Relaxed structures from a DFT study of gaseous Te(CF3)Cl; name: chloro(trifluoromethyl)tellurium

They can include metastable forms and fragments. An ion may have rearranged or come apart. Learned potentials proposed many of the starting structures.

The neutral form of Te(CF3)Cl (1 C, 1 Cl, 3 F and 1 Te atoms, singlet), relaxed in ωB97X-D3(BJ):
6
pbc="F F F"
Te -0.14 -0.131 1.681
F -0.631 -0.732 -1.165
C -0.323 0.332 -0.42
F -1.326 1.226 -0.533
F 0.782 0.877 -0.933
Cl 1.638 -1.572 1.371

The cation of Te(CF3)Cl (1 C, 1 Cl, 3 F and 1 Te atoms, charge +1, doublet), relaxed in ωB97X-D3(BJ):
6
pbc="F F F"
Te -0.164 0.154 1.678
F -0.567 -0.921 -1.012
C -0.302 0.277 -0.541
F -1.285 1.118 -0.799
F 0.841 0.724 -1.008
Cl 1.477 -1.353 1.682

The anion of Te(CF3)Cl (1 C, 1 Cl, 3 F and 1 Te atoms, charge -1, doublet), relaxed in ωB97X-D3(BJ):
6
pbc="F F F"
Te 0.462 -0.436 1.262
F -1.085 -0.365 -1.342
C -0.507 0.511 -0.475
F -1.513 1.355 -0.087
F 0.319 1.272 -1.244
Cl 2.324 -2.337 1.885
